Relaxed structures from a DFT study of CH3C(O)CHCCH2 adsorbed on Al/Sc-terminated Al3Sc(111)

They can include metastable forms and reference structures, such as a clean host or a free molecule. Learned potentials proposed many of the starting structures, and made any amorphous part.

A slab (Al48C5H6OSc16), relaxed in rev-vdW-DF2 with the first 32 atoms held:
76
Lattice="11.5808 0 0 -5.7904 10.0292 0 0 0 25" pbc="T T F"
Sc 0 0 6
Al 2.895 0 6
Sc 5.79 0 6
Al 8.686 0 6
Al -1.448 2.507 6
Al 1.448 2.507 6
Al 4.343 2.507 6
Al 7.238 2.507 6
Sc -2.895 5.015 6
Al 0 5.015 6
Sc 2.895 5.015 6
Al 5.79 5.015 6
Al -4.343 7.522 6
Al -1.448 7.522 6
Al 1.448 7.522 6
Al 4.343 7.522 6
Al 1.448 0.836 8.364
Al 4.343 0.836 8.364
Al 7.238 0.836 8.364
Al 10.133 0.836 8.364
Sc 0 3.343 8.364
Al 2.895 3.343 8.364
Sc 5.79 3.343 8.364
Al 8.686 3.343 8.364
Al -1.448 5.85 8.364
Al 1.448 5.85 8.364
Al 4.343 5.85 8.364
Al 7.238 5.85 8.364
Sc -2.895 8.358 8.364
Al 0 8.358 8.364
Sc 2.895 8.358 8.364
Al 5.79 8.358 8.364
Sc 2.892 1.645 10.71
Sc 8.688 1.677 10.722
Al -1.422 4.162 10.743
Al 7.259 4.175 10.743
Sc 5.764 6.685 10.728
Al -4.344 9.203 10.726
Al -1.471 9.181 10.734
Al 4.318 9.216 10.71
Al 0.001 1.742 10.759
Al 5.8 1.691 10.758
Al 4.383 4.149 10.818
Al 1.471 4.175 10.793
Al -2.914 6.744 10.82
Sc -0.021 6.68 10.751
Al 2.883 6.69 10.791
Al 1.478 9.16 10.775
Sc -0.019 0.07 13.02
Al 4.26 7.729 13.037
Sc -0.001 9.986 13.046
Sc -2.807 5.018 13.1
Al 4.376 2.397 13.156
Al -1.383 2.528 13.238
Al 7.223 2.483 13.214
Al 0.147 4.919 13.167
Sc 3.061 5.021 13.228
Al 6.041 5.016 13.189
Al 7.064 7.631 13.179
Al -2.901 9.954 13.2
Al 8.658 0.033 13.29
Al 1.491 2.508 13.267
Al -1.446 7.49 13.318
Al 1.445 7.511 13.283
O 4.747 5.33 14.524
C 7.436 6.228 14.602
C -2.645 6.444 14.857
H -2.145 5.593 15.391
H -2.483 7.327 15.502
C 5.284 5.673 15.753
C 6.587 6.06 15.784
H 3.471 6.226 16.749
H 7.015 6.285 16.767
C 4.336 5.554 16.891
H 3.941 4.526 16.965
H 4.825 5.815 17.838

A slab (Al48C5H6OSc16), relaxed in rev-vdW-DF2 with the first 32 atoms held:
76
Lattice="11.5808 0 0 -5.7904 10.0292 0 0 0 25" pbc="T T F"
Sc 0 0 6
Al 2.895 0 6
Sc 5.79 0 6
Al 8.686 0 6
Al -1.448 2.507 6
Al 1.448 2.507 6
Al 4.343 2.507 6
Al 7.238 2.507 6
Sc -2.895 5.015 6
Al 0 5.015 6
Sc 2.895 5.015 6
Al 5.79 5.015 6
Al -4.343 7.522 6
Al -1.448 7.522 6
Al 1.448 7.522 6
Al 4.343 7.522 6
Al 1.448 0.836 8.364
Al 4.343 0.836 8.364
Al 7.238 0.836 8.364
Al 10.133 0.836 8.364
Sc 0 3.343 8.364
Al 2.895 3.343 8.364
Sc 5.79 3.343 8.364
Al 8.686 3.343 8.364
Al -1.448 5.85 8.364
Al 1.448 5.85 8.364
Al 4.343 5.85 8.364
Al 7.238 5.85 8.364
Sc -2.895 8.358 8.364
Al 0 8.358 8.364
Sc 2.895 8.358 8.364
Al 5.79 8.358 8.364
Sc 2.893 1.679 10.733
Sc 8.68 1.676 10.709
Al 1.436 4.199 10.742
Al 4.343 4.174 10.749
Al 7.225 4.165 10.725
Al -2.898 6.704 10.741
Al -1.453 9.191 10.72
Al 4.339 9.219 10.738
Al -0.002 1.701 10.79
Al 5.787 1.732 10.767
Al -1.412 4.155 10.763
Sc -0.027 6.695 10.752
Al 2.871 6.715 10.754
Sc 5.77 6.685 10.757
Al -4.312 9.167 10.846
Al 1.469 9.182 10.765
Sc 5.767 0.018 13.023
Sc -2.886 5.003 13.025
Sc 11.534 0.005 13.142
Al 5.857 4.908 13.07
Sc 2.911 5.065 13.087
Al 8.604 0.005 13.198
Al 4.354 2.542 13.23
Al -1.455 2.553 13.211
Al 1.44 2.611 13.162
Al 4.22 7.609 13.195
Al -2.821 9.986 13.177
Al 7.226 2.505 13.271
Al -0.006 5.004 13.299
Al -1.518 7.548 13.263
Al 7.253 7.474 13.298
Al 1.389 7.569 13.252
O 1.629 0.769 14.353
C 5.88 8.168 14.669
C 4.903 7.1 15.092
H 5.325 6.115 15.328
C 0.775 0.508 15.42
C 5.87 9.344 15.509
H 4.203 7.416 15.881
H 0.555 2.577 15.982
C 0.731 1.591 16.444
H 5.173 9.331 16.355
H 1.701 1.646 16.969
H -0.058 1.403 17.182

A slab (Al48C5H6OSc16), relaxed in rev-vdW-DF2 with the first 32 atoms held:
76
Lattice="11.5808 0 0 -5.7904 10.0292 0 0 0 25" pbc="T T F"
Sc 0 0 6
Al 2.895 0 6
Sc 5.79 0 6
Al 8.686 0 6
Al -1.448 2.507 6
Al 1.448 2.507 6
Al 4.343 2.507 6
Al 7.238 2.507 6
Sc -2.895 5.015 6
Al 0 5.015 6
Sc 2.895 5.015 6
Al 5.79 5.015 6
Al -4.343 7.522 6
Al -1.448 7.522 6
Al 1.448 7.522 6
Al 4.343 7.522 6
Al 1.448 0.836 8.364
Al 4.343 0.836 8.364
Al 7.238 0.836 8.364
Al 10.133 0.836 8.364
Sc 0 3.343 8.364
Al 2.895 3.343 8.364
Sc 5.79 3.343 8.364
Al 8.686 3.343 8.364
Al -1.448 5.85 8.364
Al 1.448 5.85 8.364
Al 4.343 5.85 8.364
Al 7.238 5.85 8.364
Sc -2.895 8.358 8.364
Al 0 8.358 8.364
Sc 2.895 8.358 8.364
Al 5.79 8.358 8.364
Sc 8.71 1.676 10.703
Al 1.457 4.161 10.739
Al 4.364 4.164 10.726
Sc 5.742 6.658 10.698
Al -4.381 9.174 10.707
Al -1.476 9.209 10.732
Al 1.467 9.21 10.738
Al 4.283 9.172 10.75
Al 0.009 1.733 10.77
Sc 2.917 1.657 10.777
Al 5.814 1.738 10.777
Al -1.429 4.193 10.775
Al 7.257 4.186 10.791
Sc -0.025 6.713 10.8
Al 2.875 6.723 10.764
Al -2.927 6.758 10.819
Sc 11.512 0.011 13.027
Sc 2.962 4.972 13.04
Sc 5.829 0.057 13.074
Al 0.153 4.886 13.108
Al 7.024 7.552 13.121
Al -3.097 9.895 13.126
Al 7.354 2.6 13.193
Sc -2.807 5.155 13.202
Al 1.556 7.529 13.208
Al 2.907 10.028 13.234
Al -1.419 2.548 13.264
Al 1.47 2.475 13.256
Al 4.426 2.471 13.301
Al 5.835 4.945 13.254
Al 4.289 7.538 13.256
Al -1.235 7.696 13.254
C -1.675 9.415 14.539
O -1.96 6.607 14.577
C 4.611 0.816 14.81
H 5.562 0.853 15.4
H 3.874 1.387 15.405
C -2.302 7.308 15.725
C -2.121 8.652 15.715
H 7.832 5.948 16.534
H -2.362 9.203 16.63
C -2.817 6.461 16.834
H -2.085 5.68 17.101
H -3.029 7.069 17.723

A slab (Al48C5H6OSc16), relaxed in rev-vdW-DF2 with the first 32 atoms held:
76
Lattice="11.5808 0 0 -5.7904 10.0292 0 0 0 25" pbc="T T F"
Sc 0 0 6
Al 2.895 0 6
Sc 5.79 0 6
Al 8.686 0 6
Al -1.448 2.507 6
Al 1.448 2.507 6
Al 4.343 2.507 6
Al 7.238 2.507 6
Sc -2.895 5.015 6
Al 0 5.015 6
Sc 2.895 5.015 6
Al 5.79 5.015 6
Al -4.343 7.522 6
Al -1.448 7.522 6
Al 1.448 7.522 6
Al 4.343 7.522 6
Al 1.448 0.836 8.364
Al 4.343 0.836 8.364
Al 7.238 0.836 8.364
Al 10.133 0.836 8.364
Sc 0 3.343 8.364
Al 2.895 3.343 8.364
Sc 5.79 3.343 8.364
Al 8.686 3.343 8.364
Al -1.448 5.85 8.364
Al 1.448 5.85 8.364
Al 4.343 5.85 8.364
Al 7.238 5.85 8.364
Sc -2.895 8.358 8.364
Al 0 8.358 8.364
Sc 2.895 8.358 8.364
Al 5.79 8.358 8.364
Al 0.009 1.692 10.736
Sc 2.888 1.679 10.72
Sc 8.689 1.667 10.726
Al 4.338 4.165 10.743
Sc -0.005 6.678 10.704
Al -4.317 9.197 10.732
Al 4.343 9.175 10.725
Al 5.766 1.671 10.773
Al -1.452 4.178 10.769
Al 1.382 4.151 10.767
Al 7.192 4.174 10.784
Al -2.888 6.683 10.769
Al 2.888 6.716 10.768
Sc 5.786 6.685 10.763
Al -1.486 9.169 10.795
Al 1.473 9.178 10.8
Sc 0.018 0.014 13.029
Sc 2.859 5.004 13.035
Al -1.348 2.51 13.11
Al 7.207 2.464 13.062
Al -4.266 7.674 13.074
Sc -0.007 9.995 13.121
Al 4.333 2.554 13.201
Sc 8.599 4.973 13.173
Al 1.429 7.471 13.204
Al 2.983 9.964 13.155
Al 2.903 0.014 13.274
Al 1.428 2.515 13.254
Al -0.027 4.988 13.257
Al 5.65 5.119 13.347
Al -1.464 7.513 13.265
Al 4.277 7.55 13.265
O 7.43 0.857 14.296
C 7.574 3.543 14.709
C 7.046 4.923 14.919
H 7.814 5.758 15.023
C 7.623 1.273 15.627
C 7.674 2.621 15.807
H 6.443 5.051 15.832
H 2.726 9.516 16.416
C 7.685 0.182 16.63
H 0.968 9.609 16.626
H 7.723 2.998 16.836
H 7.829 0.598 17.635

A slab (Al48C5H6OSc16), relaxed in rev-vdW-DF2 with the first 32 atoms held:
76
Lattice="11.5808 0 0 -5.7904 10.0292 0 0 0 25" pbc="T T F"
Sc 0 0 6
Al 2.895 0 6
Sc 5.79 0 6
Al 8.686 0 6
Al -1.448 2.507 6
Al 1.448 2.507 6
Al 4.343 2.507 6
Al 7.238 2.507 6
Sc -2.895 5.015 6
Al 0 5.015 6
Sc 2.895 5.015 6
Al 5.79 5.015 6
Al -4.343 7.522 6
Al -1.448 7.522 6
Al 1.448 7.522 6
Al 4.343 7.522 6
Al 1.448 0.836 8.364
Al 4.343 0.836 8.364
Al 7.238 0.836 8.364
Al 10.133 0.836 8.364
Sc 0 3.343 8.364
Al 2.895 3.343 8.364
Sc 5.79 3.343 8.364
Al 8.686 3.343 8.364
Al -1.448 5.85 8.364
Al 1.448 5.85 8.364
Al 4.343 5.85 8.364
Al 7.238 5.85 8.364
Sc -2.895 8.358 8.364
Al 0 8.358 8.364
Sc 2.895 8.358 8.364
Al 5.79 8.358 8.364
Sc 2.895 1.679 10.692
Sc 8.678 1.678 10.723
Al -1.437 4.167 10.738
Al -2.9 6.695 10.705
Sc 5.821 6.693 10.695
Al -0.003 1.737 10.769
Al 5.778 1.708 10.781
Al 1.448 4.17 10.772
Al 4.344 4.187 10.793
Al 7.196 4.153 10.759
Sc 0.028 6.691 10.766
Al 2.919 6.705 10.804
Al -4.3 9.19 10.764
Al -1.46 9.184 10.79
Al 1.466 9.201 10.787
Al 4.329 9.195 10.762
Sc 0.008 0.039 13.037
Sc 8.656 5.017 13.023
Sc 5.774 0.012 13.115
Al -0.089 4.925 13.099
Al -1.567 7.496 13.107
Al 4.457 7.604 13.137
Al 2.85 0.04 13.182
Al 1.43 2.524 13.231
Al 5.796 4.987 13.169
Sc 2.857 5.08 13.233
Al 2.905 10.023 13.226
Al -1.455 2.527 13.275
Al 4.342 2.528 13.253
Al 7.208 2.527 13.268
Al -4.314 7.57 13.266
Al 1.579 7.555 13.303
O -0.085 8.196 14.32
H 3.796 5.328 15.135
C 1.877 6.408 15.098
C 2.81 5.553 15.608
C -0.109 7.762 15.639
C 0.826 6.853 15.994
H -2.163 8.196 16.08
C -1.156 8.373 16.498
H 2.741 5.138 16.619
H -1.023 9.467 16.554
H 0.841 6.513 17.036
H -1.114 7.956 17.512
